Relaxed structures from a DFT study of interstitial H at the extrinsic stacking fault on (0001) in GaN (P63mc)

They can include metastable forms and reference structures, such as a clean host or a free molecule. Learned potentials proposed many of the starting structures, and made any amorphous part.

A guest at one site (Ga132HN132, charge +1), relaxed in r2SCAN:
265
Lattice="9.551 -5.5143 0 0 11.0286 0 0 0 28.5262" pbc="T T T"
Ga 4.779 -2.754 0.007
Ga 7.963 -2.755 0.006
Ga 0.004 0.003 0.007
Ga 3.188 0.003 0.007
Ga 6.371 0.003 0.007
Ga 1.596 2.76 0.006
Ga 4.78 2.76 0.006
Ga 7.963 2.76 0.006
Ga 0.004 5.517 0.006
Ga 3.188 5.517 0.006
Ga 6.371 5.517 0.006
Ga 1.596 8.274 0.007
N 4.779 -2.757 1.954
N 7.963 -2.757 1.954
N 0.004 0 1.954
N 3.188 0 1.954
N 6.371 0 1.954
N 1.596 2.757 1.954
N 4.779 2.757 1.954
N 7.963 2.757 1.954
N 0.004 5.514 1.954
N 3.188 5.514 1.954
N 6.371 5.514 1.954
N 1.596 8.271 1.954
Ga 6.371 -3.676 2.594
Ga 1.596 -0.919 2.595
Ga 4.779 -0.919 2.595
Ga 7.963 -0.919 2.594
Ga 0.004 1.838 2.594
Ga 3.188 1.838 2.594
Ga 6.371 1.838 2.594
Ga 1.596 4.595 2.594
Ga 4.779 4.595 2.594
Ga 7.963 4.595 2.594
Ga 0.004 7.352 2.594
Ga 3.188 7.352 2.595
N 6.371 -3.679 4.545
N 1.596 -0.922 4.545
N 4.78 -0.922 4.545
N 7.963 -0.922 4.545
N 0.004 1.835 4.545
N 3.188 1.835 4.545
N 6.371 1.835 4.545
N 1.596 4.592 4.545
N 4.779 4.592 4.545
N 7.963 4.592 4.545
N 0.004 7.349 4.545
N 3.188 7.349 4.545
Ga 7.963 -2.761 5.181
Ga 3.188 -0.003 5.182
Ga 6.372 -0.003 5.182
Ga 1.596 2.754 5.182
Ga 4.78 2.754 5.182
Ga 7.963 2.754 5.181
Ga 0.004 5.511 5.181
Ga 3.188 5.511 5.182
Ga 6.371 5.511 5.181
Ga 1.596 8.268 5.182
Ga 4.78 8.268 5.182
Ga 0.004 11.025 5.182
N 7.963 -2.764 7.135
N 3.188 -0.006 7.136
N 6.372 -0.006 7.135
N 1.596 2.752 7.135
N 4.78 2.752 7.135
N 7.963 2.751 7.135
N 0.005 5.509 7.135
N 3.188 5.509 7.136
N 6.371 5.509 7.135
N 1.596 8.265 7.135
N 4.78 8.265 7.135
N 0.003 11.022 7.135
Ga 4.78 -0.926 7.768
Ga 7.965 -0.926 7.767
Ga 0.004 1.832 7.768
Ga 3.188 1.832 7.768
Ga 6.372 1.832 7.768
Ga 1.596 4.59 7.769
Ga 4.779 4.59 7.769
Ga 7.962 4.588 7.767
Ga 0.004 7.346 7.769
Ga 3.188 7.347 7.77
Ga 6.371 7.346 7.769
Ga 1.596 10.103 7.768
N 4.781 -0.928 9.725
N 7.967 -0.929 9.723
N 0.004 1.829 9.725
N 3.188 1.83 9.725
N 6.371 1.829 9.725
N 1.597 4.588 9.726
N 4.779 4.588 9.726
N 7.96 4.585 9.723
N 0.004 7.344 9.726
N 3.188 7.345 9.727
N 6.372 7.344 9.726
N 1.595 10.1 9.725
Ga 3.188 -0.01 10.349
Ga 6.376 -0.011 10.348
Ga 0 11.017 10.348
Ga 7.964 -2.767 10.355
Ga 1.596 2.75 10.351
Ga 4.78 2.75 10.351
Ga 7.962 2.747 10.355
Ga 0.005 5.506 10.356
Ga 3.188 5.507 10.354
Ga 6.371 5.506 10.356
Ga 1.595 8.262 10.356
Ga 4.78 8.262 10.356
N 7.965 -2.77 12.317
N 3.188 -0.012 12.313
N 6.381 -0.017 12.309
N 1.596 2.746 12.316
N 4.78 2.746 12.316
N 7.961 2.745 12.317
N 0.006 5.503 12.318
N 3.188 5.506 12.318
N 6.37 5.503 12.318
N 9.546 5.498 12.309
N 1.595 8.261 12.319
N 4.78 8.261 12.319
Ga 6.375 -1.852 12.948
Ga 1.582 0.9 12.918
Ga 4.794 0.9 12.918
Ga 7.967 0.908 12.95
Ga 0.003 3.666 12.948
Ga 3.188 3.671 12.937
Ga 6.373 3.666 12.948
Ga 7.96 6.422 12.95
Ga 0.001 9.176 12.948
Ga 3.188 9.177 12.948
Ga 1.595 6.423 12.951
Ga 4.78 6.423 12.951
N 6.375 -1.852 14.911
N 1.573 0.891 14.89
N 4.803 0.891 14.89
N 7.964 0.908 14.912
N 3.188 3.649 14.919
N 0.002 3.665 14.912
N 6.373 3.665 14.912
N 1.598 6.418 14.914
N 4.778 6.418 14.914
N 7.962 6.422 14.912
N 0 9.177 14.911
N 3.188 9.178 14.912
Ga 3.188 1.764 15.379
Ga 9.545 -3.682 15.546
Ga 4.786 -0.943 15.537
Ga 6.381 1.833 15.546
Ga 1.585 4.585 15.547
Ga 4.791 4.585 15.547
Ga 0.005 7.341 15.547
Ga 6.371 7.341 15.547
Ga 1.59 10.085 15.537
Ga 7.963 -0.928 15.55
Ga 7.964 4.587 15.55
Ga 3.188 7.339 15.55
H 3.188 2.907 17.042
N 6.36 -3.668 17.504
N 9.531 -3.681 17.507
N 1.598 -0.894 17.498
N 4.777 -0.894 17.498
N 7.966 -0.917 17.508
N 6.396 1.833 17.507
N 3.188 1.972 17.479
N 1.595 4.587 17.515
N 4.781 4.587 17.515
N 7.961 4.597 17.508
N 0.015 7.36 17.504
N 3.188 7.354 17.508
Ga 4.775 -2.754 18.156
Ga 7.94 -2.751 18.16
Ga 3.188 -0.053 18.162
Ga 6.385 0.001 18.162
Ga 1.471 2.786 18.234
Ga 4.904 2.786 18.234
Ga 7.986 2.763 18.16
Ga 0.001 5.528 18.158
Ga 3.188 5.521 18.17
Ga 6.374 5.528 18.158
Ga 9.541 5.516 18.162
Ga 1.601 8.274 18.156
N 4.776 -2.741 20.101
N 7.961 -2.749 20.106
N 0.001 0.01 20.106
N 3.188 0.032 20.08
N 6.374 0.01 20.106
N 1.582 2.767 20.139
N 4.793 2.767 20.139
N 7.966 2.765 20.106
N 0.005 5.525 20.105
N 3.188 5.522 20.112
N 6.37 5.525 20.105
N 1.599 8.288 20.101
Ga 6.367 -3.664 20.757
Ga 9.537 -3.676 20.778
Ga 1.591 -0.906 20.754
Ga 4.784 -0.906 20.754
Ga 7.966 -0.912 20.759
Ga 6.39 1.838 20.778
Ga 3.188 1.857 20.766
Ga 1.593 4.618 20.772
Ga 4.782 4.618 20.772
Ga 7.96 4.602 20.759
Ga 0.008 7.364 20.757
Ga 3.188 7.366 20.757
N 6.369 -3.667 22.7
N 1.599 -0.908 22.694
N 4.776 -0.908 22.694
N 7.963 -0.911 22.701
N 0 1.844 22.712
N 3.188 1.847 22.701
N 6.375 1.844 22.712
N 1.595 4.605 22.709
N 4.78 4.605 22.709
N 7.963 4.603 22.701
N 0.006 7.362 22.7
N 3.188 7.361 22.699
Ga 4.778 -2.748 23.349
Ga 1.597 8.281 23.349
Ga 7.959 -2.748 23.356
Ga 0.004 0.005 23.354
Ga 3.188 0.009 23.354
Ga 6.371 0.005 23.354
Ga 1.594 2.766 23.355
Ga 4.781 2.766 23.355
Ga 7.967 2.766 23.356
Ga 0.002 5.524 23.355
Ga 3.188 5.525 23.356
Ga 6.373 5.524 23.355
N 4.779 -2.75 25.293
N 7.962 -2.751 25.297
N 0.005 0.004 25.296
N 3.188 0.006 25.295
N 6.371 0.004 25.296
N 1.596 2.763 25.297
N 4.779 2.763 25.297
N 7.964 2.763 25.297
N 0.003 5.521 25.297
N 3.188 5.521 25.298
N 6.372 5.521 25.297
N 1.596 8.278 25.293
Ga 6.37 -3.67 25.944
Ga 1.596 -0.914 25.944
Ga 4.779 -0.914 25.944
Ga 7.963 -0.914 25.945
Ga 0.004 1.843 25.943
Ga 3.188 1.844 25.944
Ga 6.372 1.843 25.943
Ga 1.595 4.601 25.944
Ga 4.78 4.601 25.944
Ga 7.963 4.601 25.945
Ga 0.005 7.359 25.944
Ga 3.188 7.359 25.943
N 6.371 -3.673 27.888
N 1.596 -0.916 27.888
N 4.779 -0.916 27.888
N 7.963 -0.916 27.889
N 0.004 1.841 27.888
N 3.188 1.841 27.889
N 6.371 1.841 27.888
N 1.596 4.598 27.888
N 4.78 4.598 27.888
N 7.963 4.598 27.889
N 0.005 7.356 27.888
N 3.188 7.356 27.888

A guest at one site (Ga132HN132, charge +1), relaxed in r2SCAN:
265
Lattice="9.551 -5.5143 0 0 11.0286 0 0 0 28.5262" pbc="T T T"
Ga 4.777 -2.754 0.003
Ga 7.96 -2.754 0.002
Ga 0.002 0.003 0.002
Ga 3.185 0.003 0.002
Ga 6.368 0.003 0.002
Ga 1.593 2.76 0.002
Ga 4.777 2.76 0.002
Ga 7.961 2.76 0.002
Ga 0.001 5.518 0.002
Ga 3.185 5.518 0.001
Ga 6.369 5.518 0.002
Ga 1.593 8.275 0.003
N 4.777 -2.757 1.951
N 7.961 -2.758 1.951
N 0.001 0 1.951
N 3.185 0 1.951
N 6.369 0 1.951
N 1.593 2.757 1.951
N 4.777 2.757 1.951
N 7.96 2.757 1.951
N 0.001 5.514 1.951
N 3.185 5.514 1.95
N 6.369 5.514 1.951
N 1.593 8.271 1.951
Ga 6.369 -3.677 2.588
Ga 1.593 -0.92 2.589
Ga 4.777 -0.92 2.589
Ga 7.961 -0.92 2.588
Ga 0.001 1.837 2.588
Ga 3.185 1.838 2.588
Ga 6.369 1.837 2.588
Ga 1.593 4.595 2.588
Ga 4.777 4.595 2.588
Ga 7.96 4.595 2.588
Ga 0.001 7.352 2.588
Ga 3.185 7.352 2.589
N 4.777 -0.923 4.541
N 7.961 -0.923 4.54
N 0.002 1.834 4.54
N 3.185 1.834 4.541
N 6.369 1.834 4.54
N 1.594 4.591 4.54
N 4.777 4.591 4.54
N 7.96 4.591 4.54
N 0.002 7.348 4.539
N 3.185 7.348 4.54
N 6.369 7.348 4.539
N 1.593 10.105 4.541
Ga 7.96 -2.762 5.173
Ga 3.185 -0.005 5.174
Ga 6.369 -0.005 5.174
Ga 1.593 2.753 5.174
Ga 4.777 2.753 5.174
Ga 7.961 2.752 5.173
Ga 0.002 5.51 5.173
Ga 3.185 5.51 5.174
Ga 6.368 5.51 5.173
Ga 1.593 8.267 5.174
Ga 4.777 8.267 5.174
Ga 0.001 11.024 5.174
N 7.96 -2.766 7.127
N 3.185 -0.008 7.129
N 6.37 -0.009 7.129
N 7.961 2.748 7.127
N 1.593 2.75 7.129
N 4.777 2.75 7.129
N 0.003 5.508 7.128
N 3.185 5.508 7.13
N 6.368 5.508 7.128
N 1.593 8.263 7.129
N 4.777 8.263 7.129
N 0 11.02 7.129
Ga 4.778 -0.928 7.757
Ga 7.964 -0.929 7.757
Ga 0 1.83 7.757
Ga 3.185 1.83 7.756
Ga 6.37 1.83 7.757
Ga 1.593 4.589 7.759
Ga 4.777 4.589 7.759
Ga 7.957 4.585 7.757
Ga 0.001 7.344 7.762
Ga 3.185 7.346 7.76
Ga 6.369 7.344 7.762
Ga 1.592 10.1 7.757
N 4.78 -0.931 9.716
N 7.969 -0.935 9.713
N 0.001 1.824 9.716
N 3.185 1.827 9.715
N 6.369 1.824 9.716
N 1.595 4.587 9.718
N 4.776 4.587 9.718
N 7.952 4.579 9.713
N 0.001 7.341 9.72
N 3.185 7.347 9.718
N 6.369 7.341 9.72
N 1.591 10.097 9.716
Ga 7.962 -2.771 10.348
Ga 3.185 -0.015 10.331
Ga 6.38 -0.018 10.329
Ga 1.591 2.748 10.334
Ga 4.779 2.748 10.334
Ga 7.959 2.744 10.348
Ga 0.003 5.504 10.35
Ga 3.185 5.511 10.339
Ga 6.367 5.504 10.35
Ga 9.541 5.496 10.329
Ga 1.592 8.26 10.35
Ga 4.779 8.26 10.35
N 7.965 -2.775 12.31
N 3.185 -0.014 12.301
N 6.393 -0.028 12.29
N 1.592 2.743 12.303
N 4.778 2.743 12.303
N 7.956 2.739 12.31
N 0.005 5.5 12.313
N 3.185 5.515 12.305
N 6.365 5.5 12.313
N 9.528 5.486 12.29
N 1.592 8.259 12.312
N 4.779 8.259 12.312
Ga 6.375 -1.86 12.945
Ga 9.55 -1.85 12.946
Ga 1.556 0.884 12.871
Ga 4.814 0.884 12.871
Ga 7.968 0.905 12.949
Ga 3.185 3.688 12.894
Ga 6.371 3.665 12.946
Ga 9.546 3.654 12.945
Ga 7.954 6.419 12.949
Ga 3.185 9.172 12.944
Ga 1.59 6.424 12.951
Ga 4.78 6.424 12.951
N 6.373 -1.855 14.904
N 1.556 0.88 14.862
N 4.814 0.88 14.862
N 7.957 0.907 14.909
N 3.185 3.65 14.899
N 0.001 3.665 14.907
N 6.369 3.665 14.907
N 9.548 3.66 14.904
N 1.596 6.413 14.911
N 4.774 6.413 14.911
N 7.964 6.421 14.909
N 3.185 9.175 14.904
Ga 3.185 1.758 15.095
Ga 4.782 -0.955 15.544
Ga 1.588 10.074 15.544
Ga 9.541 -3.675 15.556
Ga 7.958 -0.928 15.554
Ga 6.38 1.839 15.556
Ga 1.578 4.582 15.558
Ga 4.792 4.582 15.559
Ga 7.963 4.586 15.554
Ga 0.001 7.338 15.551
Ga 3.185 7.335 15.554
Ga 6.369 7.338 15.551
H 3.185 2.447 16.83
N 6.364 -3.668 17.503
N 1.593 -0.904 17.493
N 4.777 -0.904 17.493
N 7.961 -0.914 17.507
N 0 1.844 17.51
N 6.37 1.844 17.51
N 1.592 4.595 17.513
N 4.778 4.595 17.513
N 7.96 4.601 17.507
N 0.006 7.36 17.503
N 3.185 7.354 17.506
N 3.185 1.923 17.705
Ga 3.185 -0.018 18.144
Ga 9.548 -5.508 18.162
Ga 4.774 -2.752 18.156
Ga 7.948 -2.75 18.16
Ga 6.373 0.006 18.162
Ga 9.548 0.016 18.16
Ga 7.973 2.765 18.16
Ga 3.185 5.52 18.169
Ga 6.373 5.53 18.16
Ga 1.596 8.277 18.156
Ga 1.504 2.806 18.256
Ga 4.865 2.806 18.256
N 4.775 -2.741 20.1
N 7.958 -2.747 20.105
N 0 0.013 20.105
N 3.185 0.026 20.084
N 6.369 0.013 20.105
N 7.963 2.768 20.105
N 0.001 5.528 20.106
N 3.185 5.523 20.113
N 6.368 5.528 20.106
N 1.595 8.288 20.1
N 1.573 2.777 20.165
N 4.796 2.777 20.165
Ga 6.365 -3.661 20.756
Ga 9.534 -3.672 20.782
Ga 1.594 -0.903 20.752
Ga 4.776 -0.903 20.752
Ga 7.961 -0.909 20.757
Ga 6.387 1.842 20.782
Ga 3.185 1.855 20.77
Ga 1.589 4.623 20.782
Ga 4.781 4.623 20.782
Ga 7.96 4.605 20.757
Ga 0.005 7.367 20.756
Ga 3.185 7.367 20.754
N 6.367 -3.665 22.7
N 9.547 -3.669 22.716
N 1.595 -0.907 22.695
N 4.775 -0.907 22.695
N 7.961 -0.91 22.701
N 3.185 1.848 22.708
N 6.374 1.845 22.716
N 1.593 4.611 22.717
N 4.777 4.611 22.717
N 7.96 4.605 22.701
N 0.003 7.364 22.7
N 3.185 7.364 22.698
Ga 4.775 -2.746 23.347
Ga 1.594 8.283 23.347
Ga 7.956 -2.746 23.355
Ga 0.001 0.006 23.354
Ga 3.185 0.009 23.352
Ga 6.368 0.006 23.354
Ga 9.549 0.013 23.355
Ga 1.591 2.768 23.354
Ga 4.779 2.768 23.354
Ga 7.965 2.768 23.355
Ga 3.185 5.53 23.36
Ga 6.372 5.528 23.355
N 4.776 -2.749 25.292
N 7.959 -2.749 25.298
N 0.002 0.005 25.296
N 3.185 0.007 25.295
N 6.368 0.005 25.296
N 1.593 2.764 25.297
N 4.777 2.764 25.297
N 7.962 2.765 25.298
N -0.001 5.523 25.298
N 3.185 5.523 25.301
N 6.37 5.523 25.298
N 1.593 8.279 25.292
Ga 6.367 -3.668 25.942
Ga 1.594 -0.913 25.941
Ga 4.776 -0.913 25.941
Ga 7.96 -0.912 25.943
Ga 0.001 1.844 25.94
Ga 3.185 1.845 25.941
Ga 6.369 1.844 25.94
Ga 1.592 4.603 25.941
Ga 4.778 4.603 25.941
Ga 7.961 4.602 25.943
Ga 0.002 7.36 25.942
Ga 3.185 7.361 25.941
N 6.368 -3.672 27.888
N 1.593 -0.916 27.887
N 4.777 -0.916 27.887
N 7.96 -0.915 27.888
N 0.001 1.841 27.887
N 3.185 1.841 27.887
N 6.369 1.841 27.887
N 1.593 4.599 27.887
N 4.777 4.599 27.887
N 7.961 4.599 27.888
N 0.002 7.356 27.888
N 3.185 7.357 27.887

A guest at one site (Ga132HN132, charge +1), relaxed in r2SCAN:
265
Lattice="9.551 -5.5143 0 0 11.0286 0 0 0 28.5262" pbc="T T T"
N 7.958 -2.763 1.945
N 3.184 -0.007 1.948
N 6.369 -0.006 1.944
N 1.591 2.751 1.948
N 4.776 2.751 1.948
N 7.96 2.751 1.945
N 0 5.508 1.946
N 3.184 5.509 1.946
N 6.367 5.508 1.946
N 9.549 5.508 1.944
N 1.592 8.263 1.945
N 4.775 8.263 1.945
Ga 9.548 -3.683 2.574
Ga 4.779 -0.928 2.572
Ga 7.96 -0.926 2.577
Ga 3.184 1.832 2.576
Ga 6.37 1.831 2.574
Ga 1.592 4.591 2.576
Ga 4.776 4.591 2.576
Ga 7.958 4.589 2.577
Ga 0 7.346 2.578
Ga 3.184 7.346 2.578
Ga 6.367 7.346 2.578
Ga 1.588 10.101 2.572
N 9.547 -3.685 4.533
N 4.781 -0.931 4.531
N 7.96 -0.927 4.537
N 3.184 1.828 4.543
N 6.372 1.829 4.533
N 1.591 4.591 4.536
N 4.776 4.591 4.536
N 7.958 4.587 4.537
N 0 7.344 4.537
N 3.184 7.343 4.538
N 6.368 7.344 4.537
N 1.586 10.097 4.531
Ga 3.184 -0.025 5.137
Ga 7.957 -2.764 5.167
Ga 6.37 -0.008 5.165
Ga 9.549 -0.007 5.167
Ga 1.582 2.753 5.151
Ga 4.785 2.753 5.151
Ga 7.961 2.75 5.167
Ga 3.184 5.506 5.17
Ga 6.369 5.508 5.167
Ga 9.549 5.506 5.165
Ga 1.591 8.26 5.166
Ga 4.776 8.26 5.166
N 7.958 -2.764 7.128
N 3.184 -0.043 7.106
N 6.368 -0.007 7.127
N 1.588 2.745 7.12
N 4.779 2.745 7.12
N 7.96 2.75 7.128
N -0.001 5.505 7.129
N 3.184 5.502 7.134
N 6.368 5.505 7.129
N 9.55 5.508 7.127
N 1.591 8.261 7.127
N 4.776 8.261 7.127
Ga 3.184 1.785 7.613
Ga 9.544 -3.685 7.759
Ga 4.786 -0.934 7.751
Ga 7.96 -0.927 7.763
Ga 6.374 1.829 7.759
Ga 1.585 4.589 7.758
Ga 4.782 4.589 7.758
Ga 7.959 4.587 7.763
Ga 0 7.345 7.76
Ga 3.184 7.344 7.762
Ga 6.367 7.345 7.76
Ga 1.582 10.095 7.751
H 3.184 2.951 9.351
N 9.519 -3.686 9.72
N 1.597 -0.893 9.713
N 4.771 -0.894 9.713
N 7.962 -0.92 9.72
N 6.4 1.828 9.72
N 3.184 1.972 9.673
N 1.591 4.58 9.726
N 4.776 4.58 9.726
N 7.957 4.594 9.72
N 0.013 7.358 9.717
N 3.184 7.352 9.719
N 6.354 7.358 9.717
Ga 7.932 -2.752 10.369
Ga 3.184 -0.06 10.384
Ga 6.381 -0.004 10.371
Ga 9.548 0.01 10.365
Ga 1.453 2.779 10.442
Ga 4.914 2.779 10.442
Ga 7.987 2.762 10.369
Ga 3.184 5.519 10.374
Ga 6.371 5.524 10.365
Ga 9.537 5.51 10.371
Ga 1.597 8.272 10.363
Ga 4.77 8.272 10.363
N 4.773 -2.744 12.311
N 7.956 -2.749 12.318
N -0.001 0.006 12.317
N 3.184 0.032 12.3
N 6.368 0.006 12.317
N 1.58 2.765 12.347
N 4.787 2.765 12.347
N 7.962 2.765 12.318
N 0 5.523 12.315
N 3.184 5.521 12.317
N 6.367 5.523 12.315
N 1.595 8.284 12.311
Ga 7.958 -4.587 12.97
Ga 3.184 -1.831 12.967
Ga 6.365 -1.832 12.972
Ga 9.532 -1.82 12.99
Ga 1.58 0.923 12.982
Ga 4.787 0.922 12.982
Ga 7.96 0.928 12.97
Ga 3.184 3.69 12.976
Ga 6.386 3.695 12.99
Ga 1.591 6.443 12.967
Ga 4.776 6.443 12.967
Ga 0.002 9.197 12.972
N 7.96 -4.589 14.915
N 3.184 -1.826 14.908
N 6.366 -1.832 14.915
N 9.548 -1.829 14.925
N 1.593 0.924 14.918
N 4.775 0.924 14.918
N 7.958 0.926 14.915
N 3.184 3.683 14.916
N 6.371 3.685 14.925
N 1.592 6.442 14.912
N 4.776 6.442 14.912
N 0.001 9.197 14.915
Ga 6.368 -3.67 15.566
Ga 9.55 -3.67 15.57
Ga 1.591 -0.914 15.569
Ga 4.776 -0.914 15.569
Ga 7.955 -0.911 15.572
Ga 3.184 1.845 15.569
Ga 6.369 1.845 15.57
Ga 1.592 4.605 15.568
Ga 4.775 4.605 15.568
Ga 7.964 4.604 15.572
Ga 0 7.358 15.566
Ga 3.184 7.361 15.562
N 6.367 -3.672 17.511
N 1.592 -0.915 17.512
N 4.775 -0.915 17.512
N 7.958 -0.914 17.514
N 0 1.843 17.513
N 3.184 1.843 17.512
N 6.367 1.843 17.513
N 1.592 4.601 17.511
N 4.775 4.601 17.511
N 7.961 4.601 17.514
N 0 7.357 17.511
N 3.184 7.359 17.507
Ga 4.775 -2.753 18.161
Ga 7.959 -2.753 18.162
Ga 0.001 0.005 18.164
Ga 3.184 0.005 18.162
Ga 6.366 0.005 18.164
Ga 1.592 2.763 18.162
Ga 4.775 2.763 18.162
Ga 7.96 2.761 18.162
Ga -0.001 5.519 18.162
Ga 3.184 5.521 18.161
Ga 6.368 5.519 18.162
Ga 1.592 8.275 18.161
N 4.775 -2.755 20.106
N 7.959 -2.755 20.107
N 0 0.003 20.108
N 3.184 0.003 20.107
N 6.367 0.003 20.108
N 1.592 2.76 20.107
N 4.775 2.76 20.107
N 7.959 2.76 20.107
N 0 5.517 20.107
N 3.184 5.518 20.106
N 6.367 5.517 20.107
N 1.592 8.274 20.106
Ga 6.367 -3.674 20.751
Ga 1.592 -0.917 20.751
Ga 4.775 -0.917 20.751
Ga 7.959 -0.917 20.751
Ga 0 1.841 20.752
Ga 3.184 1.841 20.751
Ga 6.367 1.841 20.752
Ga 1.592 4.598 20.751
Ga 4.775 4.598 20.751
Ga 7.959 4.598 20.751
Ga 0 7.355 20.751
Ga 3.184 7.355 20.751
N 6.367 -3.676 22.699
N 1.592 -0.919 22.699
N 4.775 -0.919 22.699
N 7.959 -0.919 22.699
N 0 1.839 22.699
N 3.184 1.839 22.699
N 6.367 1.839 22.699
N 1.592 4.596 22.699
N 4.775 4.596 22.699
N 7.959 4.596 22.699
N 0 7.353 22.699
N 3.184 7.353 22.699
Ga 4.775 -2.757 23.34
Ga 7.959 -2.757 23.34
Ga 0 0 23.34
Ga 3.184 0 23.34
Ga 6.367 0 23.34
Ga 1.592 2.758 23.34
Ga 4.775 2.758 23.34
Ga 7.959 2.757 23.34
Ga 0 5.515 23.34
Ga 3.184 5.515 23.34
Ga 6.367 5.515 23.34
Ga 1.592 8.272 23.34
N 7.959 -2.759 25.291
N 3.184 -0.002 25.291
N 6.367 -0.002 25.291
N 1.592 2.755 25.291
N 4.775 2.755 25.291
N 7.959 2.755 25.291
N 0 5.512 25.29
N 3.184 5.512 25.291
N 6.367 5.512 25.29
N 1.592 8.27 25.291
N 4.775 8.27 25.291
N 0 11.027 25.291
Ga 4.775 -0.921 25.928
Ga 7.959 -0.921 25.927
Ga 0 1.836 25.928
Ga 3.184 1.836 25.929
Ga 6.367 1.836 25.928
Ga 1.592 4.593 25.928
Ga 4.775 4.593 25.928
Ga 7.959 4.593 25.927
Ga 0 7.35 25.928
Ga 3.184 7.35 25.928
Ga 6.367 7.35 25.928
Ga 1.592 10.107 25.928
N 4.775 -0.923 27.882
N 7.959 -0.923 27.881
N 0 1.834 27.882
N 3.184 1.834 27.883
N 6.367 1.834 27.882
N 1.592 4.591 27.882
N 4.775 4.591 27.882
N 7.959 4.591 27.881
N 0 7.348 27.881
N 3.184 7.348 27.881
N 6.367 7.348 27.881
N 1.592 10.105 27.882
Ga 7.959 -2.761 28.515
Ga 3.184 -0.004 28.516
Ga 6.368 -0.004 28.514
Ga 1.592 2.753 28.516
Ga 4.775 2.753 28.516
Ga 7.96 2.753 28.515
Ga 0 5.51 28.515
Ga 3.184 5.51 28.515
Ga 6.367 5.51 28.515
Ga 1.592 8.266 28.515
Ga 4.775 8.266 28.515
Ga -0.001 11.024 28.514
